Relaxed surfaces of ZnLiTaGeN4 (I-4)

Miller indices refer to the conventional cell with roughly a = 4.7 Å, c = 8.9 Å. A slab's termination, or an adsorbate's site, needn't be the most stable one. Unless it was free, the lattice is the bulk crystal's, which may come from another functional.

A (101) slab (3 Ge, 3 Li, 12 N, 3 Ta and 3 Zn atoms), relaxed in r2SCAN with the first 8 atoms held:
24
Lattice="4.5992 0 0 -2.2996 5.0706 0 0 0 26.5737" pbc="T T F"
N 1.179 0.389 11.549
Ge 0 4.028 11.95
N -1.007 2.545 12.453
Ta 0 0.971 12.975
N 1.12 4.546 13.344
Zn 2.3 2.985 14
N 1.007 1.475 14.555
Li 0 4.999 15.025
N 1.27 2.608 7.544
Ge 2.094 1.208 8.193
N -0.996 4.705 8.36
Ta -0.005 3.121 8.824
N 3.489 1.544 9.275
Zn 2.278 5.03 9.912
N 0.996 3.553 10.452
Li 2.296 2.042 10.971
N -1.137 3.373 15.636
Ge -0.008 1.97 16.043
N 3.62 0.481 16.562
Ta 2.294 3.929 17.109
N 1.114 2.395 17.489
Zn 2.1 0.707 17.776
N -1.202 4.329 18.558
Li 0.032 2.982 18.98

A (110) slab (8 Ge, 8 Li, 32 N, 8 Ta and 8 Zn atoms), relaxed in r2SCAN:
64
Lattice="6.5042 0 0 0 9.0384 0 0 0 27.9085" pbc="T T F"
N 4.85 1.489 7.47
N 1.629 5.77 7.477
Zn 4.85 8.791 8.152
Ge 1.628 4.28 8.387
Ta 4.939 2.471 8.957
N 0.2 3.384 9.005
Ta 1.69 6.965 8.961
N 3.338 7.903 9.005
Li 1.682 1.83 9.09
N 3.169 3.51 9.148
N 0.002 8.001 9.147
Li 4.92 6.609 9.192
N 5.001 1.182 10.51
N 1.74 5.634 10.473
Zn 3.309 0.004 10.678
Ge 6.458 0.034 10.663
Ge 3.238 4.551 10.74
N 1.526 1.031 10.835
Zn 0.024 4.501 10.771
N 4.791 5.544 10.812
N 3.155 3.441 12.214
N 6.392 7.968 12.19
Ta 1.628 2.241 12.341
Li 4.873 2.261 12.269
Li 1.608 6.813 12.27
Ta 4.88 6.775 12.337
N 0.084 3.402 12.475
N 3.338 7.932 12.451
Zn 6.498 0.009 13.938
N 1.751 1.1 13.908
N 5.012 5.623 13.894
Ge 3.249 9.032 13.943
N 4.744 1.104 14.014
Ge 0.003 4.513 13.965
Zn 3.259 4.529 13.97
N 1.501 5.619 14
N 3.168 7.921 15.434
N 6.419 3.412 15.457
Li 1.644 2.293 15.638
Ta 4.876 2.256 15.571
Ta 1.624 6.761 15.568
Li 4.883 6.78 15.639
N 3.365 3.449 15.719
N 0.097 7.96 15.695
N 4.965 1.025 17.096
N 1.727 5.551 17.073
Zn 3.228 9.02 17.137
Ge 0.014 0.031 17.168
Zn 6.448 4.523 17.23
Ge 3.298 4.553 17.245
N 1.512 1.115 17.435
N 4.755 5.701 17.399
Li 4.836 2.09 18.716
N 3.25 3.482 18.762
Li 1.57 6.349 18.818
N 0.083 8.03 18.76
Ta 1.562 2.446 18.948
N 6.419 3.384 18.903
N 3.052 7.903 18.903
Ta 4.818 6.99 18.951
Ge 1.624 8.799 19.521
Zn 4.906 4.272 19.757
N 1.624 1.251 20.432
N 4.907 6.008 20.438

A (123) slab (7 Ge, 7 Li, 28 N, 7 Ta and 7 Zn atoms), relaxed in r2SCAN with the first 22 atoms held:
56
Lattice="5.5677 0 0 -1.8996 10.1071 0 0 0 28.0853" pbc="T T F"
Li -1.015 6.088 11.835
N -0.14 7.938 12.142
Ge 1.769 4.518 12.259
N 2.61 6.154 12.546
Ta 4.552 2.948 12.684
N 0.002 4.593 12.842
Zn 1.769 1.379 13.109
N 2.703 3.216 13.207
Li 2.653 9.916 13.533
N -0.14 1.66 13.841
Ge -0.131 8.347 13.958
N 0.71 9.983 14.245
Ta 2.653 6.777 14.383
N 3.67 8.421 14.541
Zn -0.131 5.207 14.808
N 0.804 7.045 14.905
Li 2.653 3.638 15.232
N 3.528 5.488 15.539
Ge -0.131 2.068 15.657
N 0.71 3.704 15.944
Ta 2.653 0.499 16.082
N 3.67 2.143 16.239
N 1.948 3.819 7.995
Ta 1.146 5.033 9.085
Ge 3.83 6.761 9.082
N -0.872 5.225 9.218
Zn 3.467 3.662 9.32
N -0.888 8.316 9.258
N 2.086 6.758 9.415
Li 0.949 2.286 9.981
N 1.739 3.96 10.599
N 4.507 2.31 10.768
Ge 3.648 0.737 10.885
Ta -1.011 9.146 10.901
N 1.871 0.75 11.031
Zn 1.699 7.531 11.232
N 2.643 9.394 11.405
Zn 3.584 8.995 16.53
N 0.808 0.745 16.582
Li 0.691 7.4 16.901
N 1.67 9.326 17.243
Ge 3.533 5.91 17.377
N -1.224 7.539 17.679
Ta 0.695 4.311 17.809
N 1.772 5.959 17.948
Zn 3.247 3 17.975
N 4.379 4.543 18.344
Li 0.963 1.184 18.631
N 1.528 2.987 18.794
Ge 1.377 9.286 19.033
Ta -1.257 8.093 19.595
N -0.229 9.744 19.56
Zn 1.315 6.656 19.745
N 2.425 8.311 20.08
Li 4.438 4.968 20.255
N -0.428 6.689 20.484

A (112) slab (4 Ge, 4 Li, 16 N, 4 Ta and 4 Zn atoms), relaxed in r2SCAN with the first 12 atoms held:
32
Lattice="5.5677 0 0 0 6.5042 0 0 0 25.5344" pbc="T T F"
Ge 3.668 0 10.869
Ta 0.884 1.626 10.869
Zn 3.668 3.252 10.869
Li 0.884 4.878 10.869
N 3.678 6.424 12.729
N 0.927 1.748 12.805
N 3.535 3.332 12.927
N 0.834 4.756 12.935
Zn 1.769 0 13.509
Li 4.552 1.626 13.509
Ge 1.769 3.252 13.509
Ta 4.552 4.878 13.509
N 4.781 4.834 7.586
N 2.052 6.446 7.657
N 1.884 3.307 7.759
Ta 2.91 4.903 8.172
Li 2.637 1.617 8.253
Ge 0.27 3.624 8.334
Zn 0.306 6.323 8.327
N 5.545 3.161 10.07
N 2.893 4.983 10.171
N 5.433 0.094 10.274
N 2.735 1.517 10.335
N 1.757 3.298 15.276
N 4.561 4.964 15.517
N 1.549 0.138 15.582
Ge 5.363 0.046 15.959
Li 2.562 4.927 16.066
N 4.444 1.542 16.153
Ta 2.411 1.8 16.34
Zn 0.067 3.14 16.501
N 1.518 2.382 17.786
